Relaxed structures from a DFT study of these cases:
- HfCl4 adsorbed on a full inhibitor layer of ethanol (bound by EtOH → C2H5O* + ½ H2; 6.7 per nm²) on bare W(110)
- the reaction HfCl4 → HfCl3* + Cl* at a full inhibitor layer of ethanol (bound by EtOH → C2H5O* + ½ H2; 6.7 per nm²) on bare W(110)
- the reaction [C2H5O]* + HfCl4 → Cl* + [C2H5O]HfCl3 at a full inhibitor layer of ethanol (bound by EtOH → C2H5O* + ½ H2; 6.7 per nm²) on bare W(110)
- HfCl4 adsorbed on a full inhibitor layer of ethanol (bound by EtOH → C2H5O* + ½ H2; 6.7 per nm²), less one molecule per cell, on bare W(110)
- the reaction HfCl4 → HfCl3* + Cl* at a full inhibitor layer of ethanol (bound by EtOH → C2H5O* + ½ H2; 6.7 per nm²), less one molecule per cell, on bare W(110)
- the reaction [C2H5O]* + HfCl4 → Cl* + [C2H5O]HfCl3 at a full inhibitor layer of ethanol (bound by EtOH → C2H5O* + ½ H2; 6.7 per nm²), less one molecule per cell, on bare W(110)

They can include metastable forms and reference structures, such as a clean host or a free molecule. Learned potentials proposed many of the starting structures, and made any amorphous part.

A slab (C20Cl4H50HfO10W84), relaxed in r2SCAN+rVV10 with the first 42 atoms held:
169
Lattice="12.9382 0 0 -5.9863 11.47 0 0 0 30" pbc="T T F"
W 3.862 0.273 6
W 11.586 0.819 6
W 6.373 1.365 6
W 1.159 1.912 6
W 8.883 2.458 6
W 3.669 3.004 6
W -1.545 3.55 6
W 6.179 4.096 6
W 0.965 4.643 6
W 8.69 5.189 6
W 3.476 5.735 6
W -1.738 6.281 6
W 5.986 6.827 6
W 0.772 7.374 6
W 8.497 7.92 6
W 3.283 8.466 6
W -1.931 9.012 6
W 5.793 9.558 6
W 0.579 10.104 6
W -4.635 10.651 6
W 3.09 11.197 6
W 0 0 8.235
W 7.724 0.546 8.235
W 2.51 1.092 8.235
W 10.235 1.639 8.235
W 5.021 2.185 8.235
W -0.193 2.731 8.235
W 7.531 3.277 8.235
W 2.317 3.823 8.235
W 10.042 4.37 8.235
W 4.828 4.916 8.235
W -0.386 5.462 8.235
W 7.338 6.008 8.235
W 2.124 6.554 8.235
W -3.09 7.101 8.235
W 4.635 7.647 8.235
W -0.579 8.193 8.235
W 7.145 8.739 8.235
W 1.931 9.285 8.235
W -3.283 9.832 8.235
W 4.441 10.378 8.235
W -0.772 10.924 8.235
W 8.892 2.468 10.446
W 6.189 4.109 10.448
W 3.865 0.271 10.486
W 11.575 0.81 10.48
W 6.371 1.367 10.458
W 1.162 1.918 10.467
W 3.664 3.014 10.501
W -1.542 3.551 10.478
W 0.962 4.645 10.489
W 8.698 5.195 10.462
W 3.487 5.751 10.495
W -1.728 6.3 10.483
W 5.985 6.841 10.48
W 0.773 7.374 10.467
W 8.506 7.912 10.466
W 3.287 8.469 10.479
W -1.924 9.018 10.496
W 5.771 9.532 10.513
W 0.569 10.076 10.473
W -4.639 10.656 10.452
W 3.092 11.178 10.474
W 7.729 0.545 12.527
W 0.059 0.063 12.601
W -0.296 2.718 12.645
W 7.487 3.235 12.621
W 9.992 4.402 12.596
W 4.853 4.915 12.634
W 7.351 6.065 12.628
W 2.16 6.513 12.589
W -3.078 7.102 12.639
W 7.151 8.704 12.613
W -3.223 9.861 12.63
W 2.425 1.032 12.655
W 10.245 1.654 12.676
W 5.116 2.233 12.656
W 2.351 3.757 12.694
W -0.379 5.465 12.701
W -0.532 8.131 12.747
W 1.901 9.314 12.676
W 4.33 10.367 12.75
W -0.77 11.026 12.681
W 4.627 7.675 12.892
O 3.166 5.156 14.1
O -2.323 8.469 14.091
O 6.403 10.145 14.07
O 10.144 0.345 14.33
O 5.003 0.933 14.307
O 2.477 2.311 14.313
O -0.176 4.077 14.34
O 0.718 8.79 14.405
Cl 8.134 4.569 14.621
O 4.715 7.674 14.835
H 8.148 0.191 14.866
H 2.23 7.549 15.013
H -2.091 4.029 15.127
H 0.741 1.61 15.158
H 6.753 1.551 15.201
C 9.148 0.273 15.337
H -4.965 10.512 15.323
H 0.597 6.97 15.379
H 6.663 7.313 15.391
C 1.237 7.855 15.365
C 6.947 10.144 15.411
C 5.767 1.165 15.494
C 1.707 2.021 15.483
C -1.052 3.894 15.459
C 3.011 5.158 15.54
H 5.614 5.95 15.499
C -2.32 8.489 15.54
H 9.117 2.389 15.676
H 3.837 3.202 15.745
H 1.954 4.947 15.719
C 5.643 7.028 15.682
H 6.986 9.108 15.745
H 0.233 10.554 15.667
H 2.771 0.186 15.774
H -0.964 2.852 15.789
H -3.002 6.462 15.783
H 8.648 7.664 15.806
H -2.588 9.505 15.84
H 3.225 6.172 15.871
H -1.291 8.305 15.854
H 3.292 10.797 15.877
H 1.51 2.955 16.015
H 12.053 0.53 16.061
H 5.277 1.96 16.057
C -3.263 7.468 16.115
C 3.899 4.162 16.242
C 9.21 1.469 16.256
H 4.946 4.463 16.262
H -0.839 5.877 16.27
C -0.117 11.368 16.303
C 2.428 1.033 16.375
C 6.152 10.965 16.392
H 5.151 10.556 16.521
C -0.741 4.84 16.596
H 2.05 9.299 16.749
H -1.086 11.092 16.725
H 10.15 1.499 16.81
C 1.38 8.44 16.754
H 3.296 1.476 16.863
H 8.385 1.431 16.972
H 0.266 4.693 16.993
H 6.57 0.021 17.132
C 5.385 7.344 17.141
H 1.749 0.671 17.151
H -3.212 7.496 17.207
H 0.423 8.75 17.177
H 3.562 4.051 17.278
H 5.421 8.42 17.319
H -1.456 4.676 17.406
H 1.81 7.678 17.411
H 6.662 10.934 17.359
H 4.405 6.984 17.462
H 6.145 6.863 17.763
Cl 8.571 4.716 18.199
H 2.948 10.909 18.267
H 10.808 0.912 19.026
Cl 5.744 2.277 19.016
H 4.105 10.003 19.25
C 3.365 10.806 19.269
C 10.001 0.628 19.708
O 9.06 1.686 19.728
Hf 7.829 3.081 19.676
H 2.563 10.522 19.952
H 10.42 0.539 20.714
Cl 7.682 3.98 21.814

A slab (C20H50O10W84), relaxed in r2SCAN+rVV10 with the first 42 atoms held:
164
Lattice="12.9382 0 0 -5.9863 11.47 0 0 0 25" pbc="T T F"
W 3.862 0.273 6
W 11.586 0.819 6
W 6.373 1.365 6
W 1.159 1.912 6
W 8.883 2.458 6
W 3.669 3.004 6
W -1.545 3.55 6
W 6.179 4.096 6
W 0.965 4.643 6
W 8.69 5.189 6
W 3.476 5.735 6
W -1.738 6.281 6
W 5.986 6.827 6
W 0.772 7.374 6
W 8.497 7.92 6
W 3.283 8.466 6
W -1.931 9.012 6
W 5.793 9.558 6
W 0.579 10.104 6
W -4.635 10.651 6
W 3.09 11.197 6
W 0 0 8.235
W 7.724 0.546 8.235
W 2.51 1.092 8.235
W 10.235 1.639 8.235
W 5.021 2.185 8.235
W -0.193 2.731 8.235
W 7.531 3.277 8.235
W 2.317 3.823 8.235
W 10.042 4.37 8.235
W 4.828 4.916 8.235
W -0.386 5.462 8.235
W 7.338 6.008 8.235
W 2.124 6.554 8.235
W -3.09 7.101 8.235
W 4.635 7.647 8.235
W -0.579 8.193 8.235
W 7.145 8.739 8.235
W 1.931 9.285 8.235
W -3.283 9.832 8.235
W 4.441 10.378 8.235
W -0.772 10.924 8.235
W 8.891 2.458 10.436
W 6.185 4.099 10.44
W 3.868 0.27 10.495
W 11.576 0.808 10.478
W 6.369 1.36 10.467
W 1.162 1.916 10.47
W 3.664 3.012 10.508
W -1.544 3.553 10.466
W 0.964 4.644 10.485
W 8.695 5.196 10.455
W 3.485 5.752 10.496
W -1.727 6.304 10.485
W 5.987 6.829 10.482
W 0.769 7.379 10.465
W 8.508 7.917 10.469
W 3.288 8.468 10.476
W -1.928 9.017 10.499
W 5.77 9.529 10.513
W 0.57 10.075 10.482
W -4.637 10.655 10.454
W 3.089 11.175 10.483
W 7.728 0.527 12.547
W 0.05 0.071 12.599
W -0.303 2.724 12.648
W 7.521 3.28 12.583
W 9.977 4.374 12.583
W 7.326 6.041 12.605
W 2.157 6.516 12.592
W -3.103 7.067 12.642
W 7.138 8.716 12.617
W -3.241 9.852 12.64
W 2.422 1.031 12.667
W 10.244 1.686 12.665
W 5.123 2.227 12.662
W 2.353 3.757 12.682
W 4.879 4.895 12.658
W -0.367 5.466 12.691
W -0.542 8.133 12.749
W 1.898 9.281 12.687
W -0.774 11.015 12.686
W 4.344 10.349 12.756
W 4.641 7.65 12.917
O 6.299 10.183 14.036
O 3.149 5.172 14.077
O -2.348 8.434 14.074
O 10.016 0.375 14.25
O 4.979 0.938 14.299
O 2.444 2.324 14.306
O -0.261 4.107 14.324
O 0.704 8.817 14.396
H 7.991 0.273 14.746
O 4.771 7.566 14.809
H 10.722 4.176 15.027
H 0.683 1.665 15.139
H 0.802 6.933 15.223
C 8.99 0.35 15.254
H 6.664 1.641 15.256
H 2.309 7.878 15.272
C -1.197 3.954 15.4
H 6.714 7.399 15.434
C 1.226 7.925 15.423
C 6.756 10.211 15.432
H -5.111 10.426 15.359
C 5.694 1.207 15.518
C 1.656 2.048 15.473
C 2.969 5.202 15.521
H 5.809 5.926 15.469
C -2.269 8.351 15.519
H 8.941 2.493 15.552
H -1.2 2.901 15.698
H 1.91 4.989 15.686
H 9.318 6.688 15.728
C 5.729 6.996 15.697
H -1.37 7.777 15.735
H 0.246 10.616 15.737
H 2.641 0.166 15.776
H 3.747 3.238 15.8
H 3.177 6.223 15.835
H 6.617 9.205 15.818
H 11.995 0.711 15.882
H 8.56 8.274 15.935
H -2.123 9.371 15.881
H 3.106 10.903 15.862
H 1.481 2.986 16.004
C 9.063 1.573 16.133
H 5.141 1.98 16.052
C -3.477 7.696 16.128
C 3.852 4.221 16.24
H 4.903 4.501 16.201
H -0.848 5.896 16.259
C 6.03 11.182 16.316
C -0.158 11.428 16.343
C 2.342 1.038 16.364
H 5.022 10.818 16.548
H 10.024 1.594 16.649
C -0.863 4.85 16.567
H -1.125 11.119 16.744
H 3.232 1.45 16.837
C 0.972 8.37 16.845
H 8.289 1.524 16.9
H 0.107 4.603 17.003
C 5.38 7.271 17.141
H -0.074 8.594 17.05
H 1.624 9.211 17.101
H 6.505 0.116 17.186
H 1.657 0.719 17.152
H -3.334 7.628 17.21
H 3.552 4.177 17.291
H -1.622 4.733 17.345
H 5.036 8.303 17.277
H 6.569 11.221 17.268
O 3.547 9.85 17.434
H 4.568 6.63 17.49
H 1.275 7.547 17.501
H 6.25 7.076 17.774
H 10.021 0.007 18.607
C 3.453 10.521 18.614
H 2.406 10.843 18.839
H 5.001 9.435 19.667
C 3.95 9.7 19.81
H 3.379 8.771 19.886
H 3.853 10.251 20.752

A slab (C20H50O10W84), relaxed in r2SCAN+rVV10 with the first 42 atoms held:
164
Lattice="12.9382 0 0 -5.9863 11.47 0 0 0 25" pbc="T T F"
W 3.862 0.273 6
W 11.586 0.819 6
W 6.373 1.365 6
W 1.159 1.912 6
W 8.883 2.458 6
W 3.669 3.004 6
W -1.545 3.55 6
W 6.179 4.096 6
W 0.965 4.643 6
W 8.69 5.189 6
W 3.476 5.735 6
W -1.738 6.281 6
W 5.986 6.827 6
W 0.772 7.374 6
W 8.497 7.92 6
W 3.283 8.466 6
W -1.931 9.012 6
W 5.793 9.558 6
W 0.579 10.104 6
W -4.635 10.651 6
W 3.09 11.197 6
W 0 0 8.235
W 7.724 0.546 8.235
W 2.51 1.092 8.235
W 10.235 1.639 8.235
W 5.021 2.185 8.235
W -0.193 2.731 8.235
W 7.531 3.277 8.235
W 2.317 3.823 8.235
W 10.042 4.37 8.235
W 4.828 4.916 8.235
W -0.386 5.462 8.235
W 7.338 6.008 8.235
W 2.124 6.554 8.235
W -3.09 7.101 8.235
W 4.635 7.647 8.235
W -0.579 8.193 8.235
W 7.145 8.739 8.235
W 1.931 9.285 8.235
W -3.283 9.832 8.235
W 4.441 10.378 8.235
W -0.772 10.924 8.235
W 3.865 0.268 10.469
W 11.573 0.805 10.458
W 6.39 1.381 10.476
W 1.17 1.915 10.454
W 8.886 2.449 10.456
W 3.668 3.006 10.479
W -1.547 3.548 10.484
W 6.195 4.105 10.454
W 0.965 4.648 10.457
W 8.696 5.192 10.474
W 3.482 5.746 10.5
W -1.731 6.294 10.462
W 5.985 6.836 10.486
W 0.753 7.365 10.485
W 8.487 7.909 10.487
W 3.281 8.469 10.468
W -1.942 9.002 10.471
W 5.772 9.525 10.506
W 0.583 10.104 10.476
W -4.641 10.643 10.485
W 3.101 11.216 10.473
W -0.212 2.723 12.525
W 10.064 4.436 12.544
W 0.015 0.043 12.58
W 7.742 0.627 12.634
W 5.101 2.21 12.593
W 4.823 4.883 12.622
W 2.153 6.502 12.586
W 1.937 9.312 12.649
W -3.236 9.893 12.634
W 4.37 10.34 12.608
W -0.84 10.889 12.609
W 2.447 1.051 12.679
W 7.528 3.345 12.68
W 2.313 3.728 12.685
W 7.318 5.995 12.672
W -3.098 7.12 12.658
W -0.566 8.163 12.662
W 7.138 8.635 12.711
W 10.177 1.666 12.894
W -0.381 5.476 12.854
W 4.653 7.632 12.875
O 6.016 0.729 14.015
O 6.135 10.226 14.026
O 3.133 5.135 14.06
O -3.909 8.622 14.2
O 0.713 8.904 14.325
O 2.301 2.377 14.386
O 7.347 4.618 14.391
O 10.467 1.704 14.768
H 0.34 1.868 14.8
O -0.264 5.301 14.799
O 4.601 7.569 14.817
H 9.133 4.086 15.249
C 1.209 2.357 15.299
H 8.78 5.809 15.257
C 6.163 0.847 15.444
C 8.333 4.822 15.404
H 1.046 7.14 15.359
H 2.349 8.332 15.439
H -2.325 9.093 15.402
C 6.175 10.589 15.429
H 12.494 0.157 15.483
H 0.902 3.381 15.522
C 3.109 5.08 15.508
H 6.126 6.37 15.472
C 1.261 8.209 15.46
C -3.416 9.041 15.493
H 6.405 1.897 15.638
H 6.389 8.084 15.643
H 4.114 11.112 15.591
H 7.024 0.232 15.725
H 4.048 0.961 15.745
H 4.049 3.16 15.66
H 5.18 4.516 15.702
H -2.084 5.39 15.735
H -1.177 6.891 15.726
C 5.629 7.303 15.747
H -3.78 10.06 15.664
H 2.113 4.748 15.796
C -1.072 5.802 15.834
H 3.244 6.107 15.845
H 4.443 9.417 15.904
H 6.935 9.965 15.906
H 10.868 3.277 15.991
C 4.196 4.173 16.028
H -1.254 10.823 16.003
C 4.904 0.419 16.147
C 10.657 2.202 16.056
C 4.817 10.423 16.057
H 1.833 0.574 16.343
H 8.551 2.264 16.433
H 11.55 1.733 16.493
H -3.357 7.141 16.522
C 1.561 1.607 16.567
C -3.806 8.128 16.63
H 8.052 8.01 16.712
C 7.759 4.71 16.803
H -0.384 8.664 16.798
C 0.703 8.765 16.752
C 9.455 1.939 16.944
H 7.197 3.785 16.935
H 0.956 9.821 16.86
H 7.098 5.542 17.036
H 2.402 2.083 17.074
H 4.176 4.157 17.122
H 4.876 10.635 17.128
H 4.986 0.623 17.218
H 9.349 0.88 17.171
C -0.496 5.448 17.193
C 5.137 7.257 17.191
H 0.711 1.601 17.254
H -0.438 4.364 17.32
H 0.509 5.858 17.31
H 4.693 6.297 17.446
H 4.398 8.035 17.38
H 8.577 4.718 17.529
H 1.13 8.226 17.602
H -3.44 8.564 17.564
H 9.547 2.487 17.884
H 5.973 7.425 17.875
H -1.126 5.855 17.989

A slab (C20Cl4H50HfO10W84), relaxed in r2SCAN+rVV10 with the first 42 atoms held:
169
Lattice="12.9382 0 0 -5.9863 11.47 0 0 0 30" pbc="T T F"
W 3.862 0.273 6
W 11.586 0.819 6
W 6.373 1.365 6
W 1.159 1.912 6
W 8.883 2.458 6
W 3.669 3.004 6
W -1.545 3.55 6
W 6.179 4.096 6
W 0.965 4.643 6
W 8.69 5.189 6
W 3.476 5.735 6
W -1.738 6.281 6
W 5.986 6.827 6
W 0.772 7.374 6
W 8.497 7.92 6
W 3.283 8.466 6
W -1.931 9.012 6
W 5.793 9.558 6
W 0.579 10.104 6
W -4.635 10.651 6
W 3.09 11.197 6
W 0 0 8.235
W 7.724 0.546 8.235
W 2.51 1.092 8.235
W 10.235 1.639 8.235
W 5.021 2.185 8.235
W -0.193 2.731 8.235
W 7.531 3.277 8.235
W 2.317 3.823 8.235
W 10.042 4.37 8.235
W 4.828 4.916 8.235
W -0.386 5.462 8.235
W 7.338 6.008 8.235
W 2.124 6.554 8.235
W -3.09 7.101 8.235
W 4.635 7.647 8.235
W -0.579 8.193 8.235
W 7.145 8.739 8.235
W 1.931 9.285 8.235
W -3.283 9.832 8.235
W 4.441 10.378 8.235
W -0.772 10.924 8.235
W 8.883 2.451 10.437
W 3.866 0.275 10.479
W 11.584 0.813 10.456
W 6.373 1.376 10.47
W 1.158 1.918 10.465
W 3.662 3.009 10.489
W -1.537 3.559 10.467
W 6.194 4.097 10.463
W 0.961 4.645 10.479
W 8.691 5.191 10.476
W 3.488 5.752 10.487
W -1.733 6.294 10.454
W 5.996 6.828 10.485
W 0.766 7.39 10.471
W 8.489 7.902 10.491
W 3.293 8.475 10.49
W -1.934 9.012 10.471
W 5.781 9.522 10.514
W 0.576 10.095 10.498
W -4.641 10.64 10.47
W 3.076 11.178 10.467
W 10.02 4.408 12.538
W -0.001 0.101 12.595
W 7.814 0.577 12.588
W 10.238 1.706 12.581
W 5.094 2.192 12.648
W 4.821 4.931 12.603
W 2.164 6.528 12.588
W -3.234 9.895 12.609
W 2.406 1.039 12.654
W -0.289 2.744 12.67
W 7.498 3.242 12.705
W 2.339 3.742 12.674
W -0.351 5.479 12.686
W 7.326 5.956 12.706
W -3.091 7.1 12.659
W -0.588 8.128 12.66
W 7.155 8.609 12.703
W 1.908 9.253 12.73
W 4.408 10.398 12.658
W -0.835 10.968 12.667
W 4.675 7.641 12.866
O 6.239 10.234 14.05
O 3.126 5.164 14.054
O -3.91 8.614 14.146
O 5.069 0.887 14.303
O 2.539 2.332 14.3
O 0.552 8.709 14.335
O -0.197 4.154 14.358
O 7.37 4.451 14.409
Cl 2.763 10.658 14.64
O 4.579 7.778 14.79
H 1.293 6.934 15.045
H 6.902 1.272 15.186
H 0.778 1.794 15.221
H 11.094 3.347 15.315
H -1.73 5.111 15.321
H 9.116 5.051 15.313
C -1.15 4.189 15.437
C 0.946 7.902 15.442
H -2.344 9.069 15.382
C 6.608 10.55 15.421
H -5.34 11.005 15.358
H 11.457 0.907 15.525
C 5.864 1.043 15.48
C 1.794 2.114 15.498
H 8.715 3.338 15.488
C 8.293 4.351 15.495
C 3.116 5.207 15.499
H 6.494 7.777 15.516
C -3.413 8.857 15.485
H 5.121 4.441 15.56
H 0.159 10.414 15.738
H 2.743 0.216 15.757
H 2.107 4.932 15.811
H 3.29 6.248 15.768
H 5.611 6.3 15.757
C 5.502 7.385 15.779
H -1.008 7.153 15.869
H 1.79 8.397 15.935
H -3.901 9.753 15.866
H 5.485 1.918 16.02
H 1.707 3.062 16.023
H 3.897 3.256 15.963
H -3.175 6.791 16.019
H 6.693 9.608 15.962
C 11.641 0.009 16.124
C 4.168 4.299 16.078
H 4.703 10.997 16.343
C -0.187 11.265 16.325
C 2.467 1.078 16.368
C -3.651 7.692 16.407
C -0.199 7.663 16.395
H 8.224 7.495 16.538
H 9.014 1.076 16.663
H -1.208 11.068 16.657
H 3.378 1.463 16.828
C -0.501 4.163 16.806
C 7.626 4.631 16.825
H 0.346 4.849 16.847
H 7.154 5.611 16.835
H -0.577 8.598 16.811
H 6.862 3.883 17.045
H 12.102 0.306 17.071
H -0.164 3.167 17.091
H 4.313 4.524 17.139
C 5.061 7.853 17.149
H 1.794 0.757 17.168
H 0.133 7.039 17.225
H 4.892 8.932 17.151
H 0.453 11.357 17.205
H -3.218 7.914 17.386
H 4.129 7.371 17.451
H -1.223 4.502 17.554
H 8.368 4.613 17.627
C 8.797 1.315 17.708
H 7.809 1.784 17.747
H 9.974 3.103 17.691
H 5.82 7.627 17.903
H 10.815 1.697 18.342
C 9.854 2.212 18.306
O 8.727 0.095 18.429
Cl 1.921 8.322 19.217
H 9.581 2.519 19.317
Hf 2.99 10.315 19.785
Cl 5.28 10.05 20.109
Cl 2.047 11.2 21.711

A slab (C18ClH45O9W84), relaxed in r2SCAN+rVV10 with the first 42 atoms held:
157
Lattice="12.9382 0 0 -5.9863 11.47 0 0 0 30" pbc="T T F"
W 3.862 0.273 6
W 11.586 0.819 6
W 6.373 1.365 6
W 1.159 1.912 6
W 8.883 2.458 6
W 3.669 3.004 6
W -1.545 3.55 6
W 6.179 4.096 6
W 0.965 4.643 6
W 8.69 5.189 6
W 3.476 5.735 6
W -1.738 6.281 6
W 5.986 6.827 6
W 0.772 7.374 6
W 8.497 7.92 6
W 3.283 8.466 6
W -1.931 9.012 6
W 5.793 9.558 6
W 0.579 10.104 6
W -4.635 10.651 6
W 3.09 11.197 6
W 0 0 8.235
W 7.724 0.546 8.235
W 2.51 1.092 8.235
W 10.235 1.639 8.235
W 5.021 2.185 8.235
W -0.193 2.731 8.235
W 7.531 3.277 8.235
W 2.317 3.823 8.235
W 10.042 4.37 8.235
W 4.828 4.916 8.235
W -0.386 5.462 8.235
W 7.338 6.008 8.235
W 2.124 6.554 8.235
W -3.09 7.101 8.235
W 4.635 7.647 8.235
W -0.579 8.193 8.235
W 7.145 8.739 8.235
W 1.931 9.285 8.235
W -3.283 9.832 8.235
W 4.441 10.378 8.235
W -0.772 10.924 8.235
W 8.884 2.451 10.436
W 3.865 0.276 10.481
W 11.586 0.81 10.462
W 6.371 1.374 10.471
W 1.159 1.915 10.467
W 3.661 3.009 10.492
W -1.534 3.561 10.462
W 6.195 4.095 10.463
W 0.964 4.649 10.475
W 8.692 5.192 10.476
W 3.489 5.752 10.485
W -1.732 6.297 10.45
W 5.99 6.824 10.474
W 0.768 7.392 10.469
W 8.485 7.905 10.496
W 3.295 8.477 10.493
W -1.933 9.013 10.472
W 5.779 9.527 10.52
W 0.574 10.094 10.497
W -4.64 10.645 10.475
W 3.073 11.178 10.463
W 10.027 4.412 12.535
W -0.005 0.13 12.634
W 7.815 0.578 12.583
W 10.229 1.718 12.57
W 4.832 4.944 12.601
W 2.176 6.539 12.586
W -3.237 9.901 12.613
W 2.409 1.043 12.657
W 5.096 2.19 12.652
W -0.278 2.745 12.665
W 7.493 3.237 12.704
W 2.342 3.75 12.672
W -0.344 5.484 12.678
W 7.338 5.935 12.705
W -3.063 7.097 12.664
W -0.588 8.128 12.665
W 7.185 8.569 12.662
W 1.913 9.246 12.727
W 4.419 10.398 12.67
W -0.833 10.965 12.671
W 4.706 7.648 12.889
O 3.13 5.186 14.043
O -3.992 8.62 14.104
O 6.018 10.505 14.151
O 5.116 0.874 14.306
O 2.633 2.343 14.287
O 0.536 8.719 14.338
O -0.187 4.167 14.354
O 7.389 4.427 14.416
Cl 2.736 10.641 14.63
O 4.654 7.766 14.827
H 1.21 6.928 15.075
H 6.95 1.332 15.156
H 0.888 1.845 15.223
H 11.035 3.441 15.244
H -1.672 5.189 15.33
H 8.823 3.312 15.377
C -1.158 4.226 15.414
H 9.098 5.059 15.374
H 10.38 0.911 15.458
C 5.923 1.078 15.467
H 12.055 1.446 15.538
C 1.909 2.122 15.499
C 8.332 4.286 15.484
C 3.11 5.25 15.488
C 0.908 7.918 15.454
C -3.686 8.876 15.491
H -2.675 9.298 15.519
H 6.158 6.582 15.568
H 6.47 8.305 15.596
C 5.848 10.771 15.556
H 2.726 0.156 15.712
H 5.179 4.728 15.678
H 3.242 6.3 15.744
H 4.081 3.361 15.789
H 2.114 4.928 15.799
C 5.688 7.553 15.762
H -4.385 9.638 15.845
H 0.258 10.463 15.778
C 11.357 0.693 15.894
H -3.073 6.874 15.92
H -1.063 7.249 15.918
H 1.779 8.387 15.927
H 5.135 10.033 15.922
H 5.526 1.954 15.989
H 6.818 10.591 16.032
H 1.868 3.059 16.054
C 4.211 4.404 16.065
C 2.542 1.035 16.333
H 8.176 7.194 16.31
C -3.762 7.62 16.317
C -0.237 7.749 16.424
C -0.074 11.327 16.352
H -1.074 11.126 16.738
H 3.489 1.359 16.763
C -0.549 4.097 16.793
C 7.665 4.365 16.841
H -0.59 8.708 16.804
H 0.244 4.831 16.944
H 11.27 0.774 16.983
H -0.147 3.101 16.98
H 6.944 3.555 16.967
H 7.143 5.311 16.989
H 1.87 0.76 17.152
H 4.224 4.487 17.156
C 5.188 7.641 17.193
H 0.607 11.466 17.196
H 0.076 7.137 17.273
H -3.476 7.843 17.348
H 4.501 6.829 17.431
H 4.669 8.585 17.37
H -1.327 4.291 17.537
H 8.425 4.27 17.621
H 6.032 7.581 17.886

A molecule (C2Cl3H5HfO), relaxed in r2SCAN+rVV10:
12
C2Cl3H5HfO
C 0.735 1.655 -0.444
C -0.403 0.77 -0.897
O -0.444 -0.42 -0.133
H 0.761 2.565 -1.045
H 1.69 1.141 -0.553
H 0.61 1.937 0.602
H -1.367 1.274 -0.782
H -0.291 0.488 -1.948
Hf -0.353 -1.914 0.971
Cl 1.794 -2.032 1.852
Cl -1.912 -1.66 2.677
Cl -0.82 -3.804 -0.3

A slab (C18Cl4H45HfO9W84), relaxed in r2SCAN+rVV10 with the first 42 atoms held:
161
Lattice="12.9382 0 0 -5.9863 11.47 0 0 0 30" pbc="T T F"
W 3.862 0.273 6
W 11.586 0.819 6
W 6.373 1.365 6
W 1.159 1.912 6
W 8.883 2.458 6
W 3.669 3.004 6
W -1.545 3.55 6
W 6.179 4.096 6
W 0.965 4.643 6
W 8.69 5.189 6
W 3.476 5.735 6
W -1.738 6.281 6
W 5.986 6.827 6
W 0.772 7.374 6
W 8.497 7.92 6
W 3.283 8.466 6
W -1.931 9.012 6
W 5.793 9.558 6
W 0.579 10.104 6
W -4.635 10.651 6
W 3.09 11.197 6
W 0 0 8.235
W 7.724 0.546 8.235
W 2.51 1.092 8.235
W 10.235 1.639 8.235
W 5.021 2.185 8.235
W -0.193 2.731 8.235
W 7.531 3.277 8.235
W 2.317 3.823 8.235
W 10.042 4.37 8.235
W 4.828 4.916 8.235
W -0.386 5.462 8.235
W 7.338 6.008 8.235
W 2.124 6.554 8.235
W -3.09 7.101 8.235
W 4.635 7.647 8.235
W -0.579 8.193 8.235
W 7.145 8.739 8.235
W 1.931 9.285 8.235
W -3.283 9.832 8.235
W 4.441 10.378 8.235
W -0.772 10.924 8.235
W 3.284 8.476 10.442
W 3.864 0.283 10.48
W 11.581 0.809 10.477
W 6.376 1.389 10.473
W 1.157 1.914 10.469
W 8.885 2.474 10.459
W 3.673 3.017 10.496
W -1.545 3.545 10.472
W 6.184 4.098 10.483
W 0.966 4.65 10.468
W 8.705 5.195 10.485
W 3.49 5.762 10.477
W -1.73 6.295 10.469
W 5.998 6.832 10.457
W 0.77 7.381 10.476
W 8.507 7.913 10.493
W -1.929 9.013 10.487
W 5.772 9.528 10.514
W 0.567 10.101 10.46
W -4.647 10.64 10.482
W 3.09 11.2 10.472
W 7.725 0.608 12.532
W 2.436 1.028 12.593
W -0.228 2.66 12.606
W 10.097 4.368 12.57
W 4.817 4.955 12.564
W 2.178 6.542 12.561
W 7.092 8.639 12.613
W 4.306 10.361 12.639
W -0.833 10.953 12.639
W 0.097 0.049 12.683
W 10.276 1.664 12.693
W 7.49 3.285 12.708
W 2.364 3.9 12.715
W -0.312 5.483 12.667
W 7.397 6.031 12.675
W -3.047 7.086 12.704
W -0.503 8.139 12.671
W 1.923 9.354 12.655
W -3.166 9.842 12.675
W 5.084 2.222 12.764
W 4.64 7.694 12.905
O 3.162 2.364 14.035
O 0.377 3.964 14.144
O 7.234 10.016 14.154
O 10.624 0.204 14.268
O 5.269 0.736 14.34
O 7.372 4.676 14.347
O -3.246 8.513 14.319
O 0.732 8.839 14.33
O 4.604 7.619 14.826
H 7.129 0.116 14.974
H 1.556 7.077 15.046
H 9.252 4.6 15.218
H -1.442 8.951 15.225
C 6.286 0.73 15.34
H -1.255 3.788 15.367
H 5.247 5.745 15.39
C 1.103 8.013 15.429
H 2.958 11.261 15.378
C 9.982 0.096 15.544
H 6.654 1.752 15.474
C 3.041 2.177 15.464
C -0.164 3.744 15.466
C 8.224 4.925 15.461
C -2.484 8.757 15.504
C 7.05 9.824 15.55
H 8.267 6.008 15.614
H 3.353 1.152 15.666
H 9.608 2.2 15.704
H 1.982 2.273 15.705
H 6.024 9.482 15.708
H 0.098 2.725 15.767
C 4.703 6.612 15.798
H 2.991 8.928 15.845
H -0.164 0.46 15.851
H 4.933 3.092 15.939
H 7.722 9.016 15.858
H 3.56 4.194 15.966
H 3.683 6.275 16.034
H -2.273 6.673 15.969
H 0.183 7.728 15.951
H -2.869 9.678 15.958
H 4.483 10.76 16.101
C 3.879 3.182 16.209
H 0.005 5.759 16.153
C 10.039 1.397 16.308
C -5.6 11.1 16.3
H -4.537 11.345 16.281
C 2.055 8.717 16.362
C 0.334 4.766 16.452
H 1.424 4.761 16.523
C -2.578 7.597 16.469
H -0.571 10.606 16.502
C 5.775 0.156 16.643
H 11.064 1.67 16.567
H 7.693 3.15 16.569
C 7.713 4.232 16.704
H 1.623 9.646 16.735
H -3.596 7.472 16.848
H 6.704 4.569 16.947
H 6.441 7.325 16.871
H 4.963 0.76 17.052
C 5.386 7.115 17.056
H 9.466 1.307 17.235
H 2.271 8.072 17.219
H 3.771 3.027 17.286
H -1.919 7.768 17.324
H 6.997 10.989 17.335
H 6.582 0.141 17.38
H -0.078 4.549 17.44
H 4.907 8.029 17.416
H 8.367 4.456 17.551
H 5.32 6.363 17.846
Cl 1.108 2.127 18.744
Cl -3.072 10.249 18.876
Hf 1.288 0.101 19.844
Cl 6.211 10.473 19.975
Cl 1.968 0.555 21.994
